Relaxed structures: bilayer ZrTe3

The layers stand free in vacuum.

One layer alone (6 Te and 2 Zr atoms), relaxed in r2SCAN+rVV10:
8
Lattice="3.9526 0 0 0 5.9264 0 0 0 32.4" pbc="T T F"
Te 0.988 0.776 17.868
Te 0.988 3.917 17.892
Zr 2.964 5.317 19.586
Te 2.964 2.351 20.714
Te 0.988 5.318 21.803
Zr 0.988 2.352 22.933
Te 2.964 3.754 24.626
Te 2.964 0.966 24.65
